Relaxed structures: Sc3O

In Sc3O, every Sc atom was replaced by Al, Ga or In. Each began in the structure of Sc3O, and the atoms and the lattice relaxed within its symmetry.

Sc3O (P6322), relaxed in r2SCAN (VASP):
{"group": "P6_322", "cell": {"a": 5.65, "c": 5.213}, "sites": [["O", "2c", "1/3", "2/3", 0.25], ["Sc", "6g", 0, 0.3511, 0]]}

Sc3O (P6322), relaxed in PBEsol (VASP):
{"group": "P6_322", "cell": {"a": 5.578, "c": 5.143}, "sites": [["O", "2c", "1/3", "2/3", 0.25], ["Sc", "6g", 0, 0.3495, 0]]}

Sc3O (P6322), relaxed in MS0 (VASP):
{"group": "P6_322", "cell": {"a": 5.689, "c": 5.228}, "sites": [["O", "2c", "1/3", "2/3", 0.25], ["Sc", "6g", 0, 0.3524, 0]]}

Al3O (P6322), unstable to distortion according to a learned potential, relaxed in r2SCAN (VASP):
{"group": "P6_322", "cell": {"a": 5.154, "c": 4.579}, "sites": [["Al", "6g", 0, 0.316, 0], ["O", "2c", "1/3", "2/3", 0.25]]}

Al3O (P6322), unstable to distortion according to a learned potential, relaxed in PBEsol (VASP):
{"group": "P6_322", "cell": {"a": 5.204, "c": 4.596}, "sites": [["Al", "6g", 0, 0.3147, 0], ["O", "2c", "1/3", "2/3", 0.25]]}

Al3O (P6322), unstable to distortion according to a learned potential, relaxed in MS0 (VASP):
{"group": "P6_322", "cell": {"a": 5.245, "c": 4.528}, "sites": [["Al", "6g", 0, 0.3151, 0], ["O", "2c", "1/3", "2/3", 0.25]]}

Ga3O (P6322), unstable to distortion according to a learned potential, relaxed in r2SCAN (VASP):
{"group": "P6_322", "cell": {"a": 5.62, "c": 4.511}, "sites": [["Ga", "6g", 0, 0.3028, 0], ["O", "2c", "1/3", "2/3", 0.25]]}

Ga3O (P6322), unstable to distortion according to a learned potential, relaxed in PBEsol (VASP):
{"group": "P6_322", "cell": {"a": 5.59, "c": 4.53}, "sites": [["Ga", "6g", 0, 0.3039, 0], ["O", "2c", "1/3", "2/3", 0.25]]}

Ga3O (P6322), unstable to distortion according to a learned potential, relaxed in MS0 (VASP):
{"group": "P6_322", "cell": {"a": 5.564, "c": 4.58}, "sites": [["Ga", "6g", 0, 0.3018, 0], ["O", "2c", "1/3", "2/3", 0.25]]}

In3O (P6322), unstable to distortion according to a learned potential, relaxed in r2SCAN (VASP):
{"group": "P6_322", "cell": {"a": 6.141, "c": 5.14}, "sites": [["In", "6g", 0, 0.3199, 0], ["O", "2c", "1/3", "2/3", 0.25]]}

In3O (P6322), unstable to distortion according to a learned potential, relaxed in PBEsol (VASP):
{"group": "P6_322", "cell": {"a": 6.077, "c": 5.135}, "sites": [["In", "6g", 0, 0.3185, 0], ["O", "2c", "1/3", "2/3", 0.25]]}

In3O (P6322), unstable to distortion according to a learned potential, relaxed in MS0 (VASP):
{"group": "P6_322", "cell": {"a": 6.125, "c": 5.082}, "sites": [["In", "6g", 0, 0.3176, 0], ["O", "2c", "1/3", "2/3", 0.25]]}

Al3O (P6322), held on the lattice of Sc3O, relaxed in r2SCAN (VASP):
{"group": "P6_322", "cell": {"a": 5.649, "c": 5.213}, "sites": [["Al", "6g", 0, 0.3223, 0], ["O", "2c", "1/3", "2/3", 0.25]]}

Al3O (P6322), held on the lattice of Sc3O, relaxed in PBEsol (VASP):
{"group": "P6_322", "cell": {"a": 5.578, "c": 5.143}, "sites": [["Al", "6g", 0, 0.3183, 0], ["O", "2c", "1/3", "2/3", 0.25]]}

Al3O (P6322), held on the lattice of Sc3O, relaxed in MS0 (VASP):
{"group": "P6_322", "cell": {"a": 5.687, "c": 5.231}, "sites": [["Al", "6g", 0, 0.3233, 0], ["O", "2c", "1/3", "2/3", 0.25]]}
